Relaxed structures: Fm-3m Li3Sb(110) on F-43m BeSe(110)

2 cells of Li3Sb(110) on 3 of BeSe(110), with [001] along [1-1-2]; the film is strained by −3.2% and −3.2% in the plane and +0.4% along its normal. The learned potential PET-MAD placed the film on the substrate, for up to three pairs of terminations. DFT then relaxed up to 6 Å on each side of the interface, with the rest of the substrate held and the rest of the film rigid, and the same atoms of each slab alone.

The interface (30 Be, 60 Li, 20 Sb and 30 Se atoms), relaxed in r2SCAN+rVV10:
140
Lattice="3.6455 5.1555 0 -7.291 5.1555 0 0 0 53.76" pbc="T T F"
Se 0.002 1.208 7.091
Se -3.643 6.363 7.091
Se 0.002 6.363 7.091
Be -1.821 2.209 7.639
Be -5.466 7.365 7.639
Be -1.821 7.365 7.639
Be 0.003 0.011 8.97
Se -5.467 3.871 9.032
Se -1.821 3.871 9.032
Se 1.824 3.871 9.032
Be -3.643 5.167 8.97
Be 0.003 5.167 8.97
Se 0.001 1.28 10.839
Se -3.645 6.436 10.839
Se 0.001 6.436 10.839
Be -1.821 2.573 10.861
Be -5.467 7.729 10.861
Be -1.821 7.729 10.861
Be 0 0 12.66
Se -5.468 3.867 12.66
Se -1.823 3.867 12.66
Se 1.823 3.867 12.66
Be -3.646 5.155 12.66
Be 0 5.155 12.66
Se 0 1.289 14.483
Be -1.823 2.578 14.483
Be 1.823 2.578 14.483
Se -3.646 6.444 14.483
Se 0 6.444 14.483
Be -1.823 7.733 14.483
Be 0 0 16.305
Se -5.468 3.867 16.305
Se -1.823 3.867 16.305
Se 1.823 3.867 16.305
Be -3.646 5.155 16.305
Be 0 5.155 16.305
Se 0 1.289 18.128
Be -1.823 2.578 18.128
Be 1.823 2.578 18.128
Se -3.646 6.444 18.128
Se 0 6.444 18.128
Be -1.823 7.733 18.128
Se -1.83 3.887 19.889
Be 0.001 5.149 19.905
Se 1.844 3.885 19.957
Be -7.262 5.167 19.955
Be -3.676 5.161 19.986
Se -1.837 9.003 19.954
Be -1.759 2.548 21.635
Se -0.016 6.511 21.699
Se 0.067 1.332 21.761
Be -1.94 7.723 21.787
Be -5.419 7.776 21.797
Se -3.695 6.385 21.887
Be 0.03 4.835 22.999
Se -1.777 3.792 23.404
Se -1.943 8.906 23.634
Be 0.057 0.215 23.685
Se 1.899 4.029 23.651
Be -3.673 4.878 23.707
Li -4.611 7.224 25.421
Li -2.489 2.335 25.498
Li -0.709 4.304 25.768
Sb 0.088 1.694 25.94
Li -6.007 4.546 26.026
Li -1.752 7.131 26.119
Li 2.074 4.696 26.209
Sb -3.375 4.866 26.203
Li -1.711 3.234 28.131
Sb 0.215 5.883 28.084
Li -5.189 6.001 28.078
Li 1.043 3.242 28.213
Sb -3.495 8.42 28.206
Li -0.669 0.677 28.337
Li -4.405 3.35 28.261
Li -2.479 5.92 28.406
Li -2.533 1.996 30.551
Sb 0.201 1.996 30.551
Li -6.179 4.574 30.551
Sb -3.445 4.574 30.551
Li -0.711 4.574 30.551
Li 2.024 4.574 30.551
Li -4.356 7.152 30.551
Li -1.622 7.152 30.551
Li -0.711 0.707 32.867
Li -4.356 3.285 32.867
Li -1.622 3.285 32.867
Li 1.112 3.285 32.867
Li -5.267 5.863 32.867
Li -2.533 5.863 32.867
Sb 0.201 5.863 32.867
Sb -3.445 8.441 32.867
Li -2.533 1.996 35.182
Sb 0.201 1.996 35.182
Li -6.179 4.574 35.182
Sb -3.445 4.574 35.182
Li -0.711 4.574 35.182
Li 2.024 4.574 35.182
Li -4.356 7.152 35.182
Li -1.622 7.152 35.182
Li -0.711 0.707 37.498
Li -4.356 3.285 37.498
Li -1.622 3.285 37.498
Li 1.112 3.285 37.498
Li -5.267 5.863 37.498
Li -2.533 5.863 37.498
Sb 0.201 5.863 37.498
Sb -3.445 8.441 37.498
Li -2.533 1.996 39.814
Sb 0.201 1.996 39.814
Li -6.179 4.574 39.814
Sb -3.445 4.574 39.814
Li -0.711 4.574 39.814
Li 2.024 4.574 39.814
Li -4.356 7.152 39.814
Li -1.622 7.152 39.814
Li -0.711 0.707 42.13
Li -4.356 3.285 42.13
Li -1.622 3.285 42.13
Li 1.112 3.285 42.13
Li -5.267 5.863 42.13
Li -2.533 5.863 42.13
Sb 0.201 5.863 42.13
Sb -3.445 8.441 42.13
Li -2.567 1.953 44.402
Li -6.213 4.53 44.402
Li -0.679 4.62 44.401
Li 2.021 4.577 44.441
Li -4.325 7.198 44.401
Li -1.625 7.155 44.441
Sb 0.199 1.998 44.504
Sb -3.447 4.576 44.504
Li -1.624 3.282 46.442
Li -5.269 5.86 46.442
Sb 0.2 5.865 46.722
Sb -3.445 8.443 46.722
Li 1.216 3.433 46.767
Li 2.83 5.718 46.779
Li -2.429 6.011 46.767
Li -0.815 8.295 46.779

The strained slab of Fm-3m Li3Sb(110) alone (60 Li and 20 Sb atoms), relaxed in r2SCAN+rVV10:
80
Lattice="3.6455 5.1555 0 -7.291 5.1555 0 0 0 34.56" pbc="T T F"
Li -2.417 2.167 6.845
Li -0.809 4.458 6.822
Li -6.066 4.75 6.837
Li -4.445 7.032 6.827
Sb 0.216 2.028 6.917
Sb -3.436 4.599 6.923
Li 2.024 4.585 7.221
Li -1.607 7.184 7.229
Sb 0.208 5.89 9.135
Sb -3.435 8.472 9.132
Li -0.668 0.787 9.238
Li -1.608 3.324 9.173
Li 1.087 3.264 9.248
Li -4.309 3.36 9.249
Li -2.56 5.846 9.241
Li -5.259 5.885 9.169
Li -2.522 2.023 11.51
Sb 0.212 2.023 11.51
Li -6.168 4.601 11.51
Sb -3.434 4.601 11.51
Li -0.7 4.601 11.51
Li 2.035 4.601 11.51
Li -4.345 7.179 11.51
Li -1.611 7.179 11.51
Li -0.7 0.735 13.826
Li -4.345 3.312 13.826
Li -1.611 3.312 13.826
Li 1.123 3.312 13.826
Li -5.256 5.89 13.826
Li -2.522 5.89 13.826
Sb 0.212 5.89 13.826
Sb -3.434 8.468 13.826
Li -2.522 2.023 16.142
Sb 0.212 2.023 16.142
Li -6.168 4.601 16.142
Sb -3.434 4.601 16.142
Li -0.7 4.601 16.142
Li 2.035 4.601 16.142
Li -4.345 7.179 16.142
Li -1.611 7.179 16.142
Li -0.7 0.735 18.457
Li -4.345 3.312 18.457
Li -1.611 3.312 18.457
Li 1.123 3.312 18.457
Li -5.256 5.89 18.457
Li -2.522 5.89 18.457
Sb 0.212 5.89 18.457
Sb -3.434 8.468 18.457
Li -2.522 2.023 20.773
Sb 0.212 2.023 20.773
Li -6.168 4.601 20.773
Sb -3.434 4.601 20.773
Li -0.7 4.601 20.773
Li 2.035 4.601 20.773
Li -4.345 7.179 20.773
Li -1.611 7.179 20.773
Li -0.7 0.735 23.089
Li -4.345 3.312 23.089
Li -1.611 3.312 23.089
Li 1.123 3.312 23.089
Li -5.256 5.89 23.089
Li -2.522 5.89 23.089
Sb 0.212 5.89 23.089
Sb -3.434 8.468 23.089
Li -2.557 1.98 25.361
Li -6.202 4.558 25.361
Li -0.668 4.648 25.36
Li 2.032 4.604 25.4
Li -4.314 7.226 25.36
Li -1.614 7.182 25.4
Sb 0.21 2.025 25.463
Sb -3.436 4.603 25.463
Li -1.613 3.31 27.401
Li -5.258 5.888 27.401
Li -0.804 0.59 27.738
Li -4.45 3.167 27.738
Li 1.227 3.461 27.726
Sb 0.211 5.893 27.681
Li -2.418 6.039 27.726
Sb -3.435 8.47 27.681
